Relaxed structures from a DFT study of interstitial F in amorphous In-Ga oxide (In:Ga = 1:5)

They can include metastable forms and reference structures, such as a clean host or a free molecule. Learned potentials proposed many of the starting structures, and made any amorphous part.

A periodic cell (FGa60In12O108, charge -1), relaxed in r2SCAN:
181
Lattice="12.9408 0 0 0 12.9408 0 0 0 12.9408" pbc="T T T"
O 9.588 12.315 0.072
Ga 6.18 5.368 0.203
In 12.195 8.183 0.16
O 6.026 8.602 0.235
Ga 10.049 1.205 0.402
O 5.793 2.02 0.443
O 2.895 2.228 0.366
Ga 5.12 10.302 0.428
O 8.286 1.735 0.453
Ga 7.851 8.335 0.462
O 8.542 9.993 0.675
In 2.75 0.208 0.791
O 7.569 4.285 0.801
O 6.502 11.599 0.864
O 0.205 3.283 1.032
O 1.109 8.495 0.951
Ga 5.636 0.258 1.145
O 0.022 6.124 1.081
O 11.642 0.631 1.254
Ga 9.396 4.277 1.29
O 10.476 2.821 1.351
O 10.607 8.232 1.441
O 11.803 10.867 1.394
Ga 1.959 3.34 1.509
Ga 1.93 6.808 1.533
O 1.383 11.871 1.521
O 2.778 5.019 1.58
Ga 7.08 2.577 1.767
O 8.042 7.096 1.785
O 5.585 5.96 1.893
In 2.236 9.987 1.853
Ga 12.063 2.28 2.227
O 10.403 5.524 2.165
In 9.977 10.131 2.173
O 4.439 10.43 2.221
Ga 12.669 12.396 2.277
O 4.206 0.166 2.354
O 6.886 0.844 2.568
Ga 4.328 4.821 2.643
O 3.081 8.049 2.675
O 0.555 1.171 2.846
Ga 12.223 5.859 2.834
Ga 9.718 7.215 2.83
O 8.342 3.242 3.031
O 5.333 3.266 2.986
Ga 6.762 6.849 3.143
O 2.269 3.109 3.329
O 1.171 6.509 3.404
O 9.639 11.856 3.388
Ga 4.418 9.021 3.54
Ga 7.939 12.664 3.558
O 12.806 4.32 3.748
O 6.145 8.475 3.718
O 9.199 8.91 3.702
Ga 4.879 11.905 3.68
O 1.259 9.725 3.753
O 11.371 7.178 3.885
O 11.2 2.294 3.997
O 6.707 11.379 3.968
O 12.36 11.837 4.06
O 3.494 5.247 4.22
O 8.518 6.276 4.194
Ga 1.542 1.642 4.339
Ga 9.431 2.333 4.306
Ga 1.678 4.775 4.253
Ga 4.739 2.2 4.428
Ga 1.776 8.031 4.374
In 7.321 4.289 4.579
O 6.034 5.854 4.622
O 4.082 10.523 4.647
In 7.564 9.644 4.824
Ga 0.982 11.21 4.85
O 4.789 0.403 4.927
O 8.52 0.862 4.96
Ga 10.735 11.474 4.968
O 1.939 12.835 4.967
Ga 12.067 3.398 5.294
O 3.464 8.169 5.276
Ga 11.773 8.143 5.373
O 6.112 2.861 5.528
O 9.06 3.672 5.51
O 3.189 2.217 5.554
In 4.33 6.325 5.709
O 0.683 2.506 5.759
O 11.566 9.949 5.784
Ga 8.88 6.804 5.907
O 0.547 7.633 5.879
O 9.007 10.86 5.893
F 12.048 5.24 6.027
Ga 3.292 0.34 6.195
O 1.764 4.968 6.19
O 7.592 8.044 6.325
O 1.728 10.468 6.321
Ga 3.707 9.952 6.378
O 10.671 12.763 6.395
Ga 8.726 12.605 6.522
O 10.388 7.711 6.631
O 6.881 12.856 6.68
Ga 6.745 1.763 6.813
O 11.171 2.962 6.884
O 5.764 9.913 6.901
Ga 2.073 3.164 6.992
Ga 0.557 6.135 7.088
O 3.926 11.802 7.124
O 9.08 5.593 7.32
Ga 9.496 3.714 7.358
Ga 5.691 11.709 7.507
In 10.326 9.697 7.582
O 4.463 6.494 7.707
O 8.048 2.653 7.836
O 2.584 1.157 7.884
O 3.696 3.564 7.941
Ga 6.965 8.854 7.858
O 3.127 9.086 7.957
Ga 1.474 9.922 8.016
O 5.731 1.821 8.342
Ga 10.845 12.818 8.251
O 12.02 6.121 8.421
Ga 10.233 6.574 8.435
O 8.342 9.963 8.379
O 8.965 12.809 8.447
Ga 12.038 2.969 8.548
O 0.897 3.418 8.544
O 1.59 6.724 8.594
O 12.88 9.151 8.609
Ga 4.524 4.937 8.752
Ga 3.271 7.455 8.919
O 11.083 11.14 8.918
O 11.866 1.136 9.04
Ga 4.044 1.92 9.037
O 6.348 4.703 9.138
O 10.431 3.719 9.158
O 1.374 11.368 9.229
O 6.231 11.681 9.228
Ga 2.15 0.048 9.411
Ga 6.918 2.908 9.384
O 6.59 7.81 9.352
O 10.36 8.287 9.355
Ga 8.044 11.522 9.433
In 12.93 7.393 9.799
O 3.941 0.147 9.865
O 9.05 5.96 9.915
Ga 7.204 6.127 9.961
O 3.845 5.924 10.116
In 12.639 10.557 10.252
Ga 1.45 3.131 10.395
O 3.32 2.887 10.501
O 3.555 8.464 10.497
O 1.232 1.167 10.588
O 8.191 2.866 10.746
O 5.76 2.285 10.849
Ga 9.659 9.174 10.847
Ga 12.299 1.128 10.912
O 12.498 3.139 10.89
Ga 9.991 3.194 10.865
Ga 5.285 12.241 10.879
O 8.556 10.629 10.96
In 5.53 8.431 11.118
O 0.711 8.78 11.25
O 7.119 12.834 11.401
Ga 9.922 6.268 11.512
O 11.762 6.647 11.513
O 5.53 10.5 11.494
O 12.325 12.262 11.497
O 10.576 1.584 11.575
O 1.564 4.656 11.558
O 6.559 6.423 11.675
Ga 3.213 5.457 11.784
O 11.188 9.793 11.766
Ga 7.214 1.697 11.897
O 8.985 7.805 11.945
Ga 2.422 8.637 12.007
Ga 4.387 2.635 12.116
O 10.172 4.58 12.254
O 4.636 4.476 12.533
In 12.557 4.658 12.481
O 4.422 12.851 12.545
Ga 7.945 11.503 12.589
Ga 11.198 11.496 12.717
O 2.837 6.968 12.752
O 3.231 10.012 12.909

A periodic cell (FGa60In12O108, charge -1), relaxed in HSE06:
181
Lattice="12.9408 0 0 0 12.9408 0 0 0 12.9408" pbc="T T T"
O 9.603 12.315 0.05
In 12.212 8.166 0.149
Ga 6.188 5.359 0.211
O 6.046 8.614 0.202
Ga 10.065 1.203 0.385
O 8.302 1.724 0.428
O 2.905 2.223 0.407
Ga 7.863 8.34 0.445
Ga 5.119 10.298 0.416
O 5.805 2.015 0.465
O 8.566 9.993 0.658
In 2.783 0.208 0.824
O 7.591 4.28 0.793
O 6.51 11.581 0.842
O 1.107 8.489 0.963
Ga 5.66 0.243 1.146
O 0.211 3.296 1.062
O 0.027 6.118 1.076
Ga 9.424 4.299 1.233
O 11.64 0.639 1.266
O 10.469 2.823 1.339
O 10.634 8.235 1.43
O 11.804 10.885 1.381
Ga 1.964 3.34 1.541
Ga 1.936 6.809 1.539
O 1.404 11.884 1.538
O 2.784 5.016 1.614
Ga 7.138 2.547 1.742
O 8.048 7.11 1.77
In 2.238 9.984 1.841
O 5.612 5.935 1.912
O 10.408 5.529 2.149
Ga 12.05 2.283 2.229
In 9.996 10.124 2.151
O 4.439 10.424 2.208
Ga 12.675 12.401 2.276
O 4.241 0.15 2.36
O 6.93 0.818 2.54
Ga 4.331 4.831 2.677
O 3.089 8.053 2.676
Ga 12.227 5.865 2.828
Ga 9.724 7.216 2.813
O 0.531 1.178 2.872
O 8.318 3.223 3.046
O 5.315 3.278 3.052
Ga 6.79 6.846 3.148
O 2.255 3.113 3.362
O 1.178 6.52 3.401
O 9.645 11.825 3.385
Ga 4.427 9.033 3.525
Ga 7.959 12.649 3.555
O 6.146 8.465 3.721
O 9.201 8.916 3.669
O 1.291 9.737 3.749
Ga 4.89 11.914 3.701
O 12.811 4.349 3.764
O 11.37 7.183 3.872
O 11.179 2.343 3.991
O 6.714 11.381 3.977
O 12.367 11.817 4.053
O 8.514 6.287 4.176
Ga 9.416 2.346 4.322
Ga 1.679 4.793 4.266
O 3.495 5.267 4.252
Ga 1.514 1.648 4.363
Ga 1.784 8.039 4.366
Ga 4.709 2.214 4.475
In 7.26 4.243 4.557
O 6.053 5.857 4.636
O 4.099 10.521 4.646
In 7.584 9.637 4.791
Ga 0.995 11.211 4.846
O 4.76 0.413 4.937
O 8.54 0.844 4.949
Ga 10.739 11.467 4.961
O 1.922 12.845 4.985
Ga 12.062 3.42 5.29
O 3.463 8.179 5.275
Ga 11.759 8.133 5.37
O 8.992 3.667 5.52
O 3.162 2.219 5.585
O 6.085 2.853 5.574
In 4.367 6.369 5.697
O 0.657 2.506 5.779
O 11.536 9.934 5.778
Ga 8.857 6.794 5.895
O 0.536 7.633 5.863
O 8.991 10.857 5.884
F 12.021 5.249 6.034
Ga 3.272 0.34 6.211
O 1.727 4.958 6.199
O 7.586 8.055 6.311
O 1.728 10.468 6.322
Ga 3.71 9.954 6.377
O 10.667 12.746 6.385
Ga 8.719 12.6 6.509
O 10.364 7.713 6.617
O 6.876 12.872 6.694
Ga 6.733 1.771 6.859
O 11.14 2.971 6.863
O 5.743 9.912 6.926
Ga 2.056 3.175 7.002
Ga 0.549 6.153 7.085
O 3.928 11.801 7.12
O 9.08 5.601 7.314
Ga 9.473 3.724 7.355
Ga 5.689 11.708 7.51
In 10.293 9.701 7.56
O 4.451 6.484 7.694
Ga 6.956 8.852 7.847
O 2.588 1.141 7.905
O 8.039 2.662 7.863
O 3.667 3.562 7.973
O 3.126 9.08 7.955
Ga 1.486 9.928 8.02
Ga 10.846 12.799 8.235
O 5.721 1.847 8.38
O 12.019 6.157 8.413
Ga 10.233 6.595 8.415
O 8.326 9.963 8.364
O 8.971 12.789 8.43
Ga 12.022 2.945 8.509
O 0.874 3.395 8.552
O 1.587 6.725 8.591
O 12.909 9.148 8.631
Ga 4.524 4.937 8.742
Ga 3.268 7.448 8.911
O 11.097 11.122 8.883
O 11.847 1.13 9.027
Ga 4.028 1.921 9.058
O 6.345 4.719 9.145
O 10.444 3.715 9.152
O 1.379 11.363 9.238
O 6.234 11.702 9.227
O 10.338 8.302 9.333
Ga 2.155 0.039 9.424
Ga 6.911 2.931 9.407
O 6.59 7.814 9.351
Ga 8.04 11.516 9.419
In 0.004 7.393 9.799
O 3.94 0.147 9.886
O 9.053 5.972 9.904
Ga 7.207 6.137 9.969
O 3.833 5.911 10.104
In 12.637 10.553 10.238
Ga 1.44 3.12 10.4
O 3.309 2.865 10.532
O 3.563 8.437 10.498
O 1.22 1.16 10.575
O 8.2 2.861 10.745
Ga 9.666 9.178 10.839
Ga 12.295 1.125 10.897
O 5.766 2.316 10.881
O 12.507 3.129 10.929
Ga 10 3.192 10.854
O 8.558 10.631 10.946
Ga 5.284 12.24 10.887
In 5.532 8.44 11.104
O 0.715 8.766 11.258
O 7.109 12.834 11.408
Ga 9.941 6.275 11.487
O 11.776 6.649 11.504
O 5.503 10.496 11.477
O 12.317 12.256 11.474
O 10.581 1.584 11.563
O 1.568 4.651 11.553
O 6.561 6.415 11.68
O 11.198 9.791 11.747
Ga 3.214 5.453 11.774
Ga 7.217 1.694 11.889
O 8.999 7.805 11.932
Ga 2.427 8.623 12.002
Ga 4.388 2.644 12.143
O 10.179 4.59 12.236
O 4.633 4.485 12.543
In 12.585 4.648 12.487
Ga 7.959 11.505 12.58
O 4.428 12.839 12.565
Ga 11.203 11.486 12.698
O 2.823 6.953 12.751
O 3.23 9.99 12.908
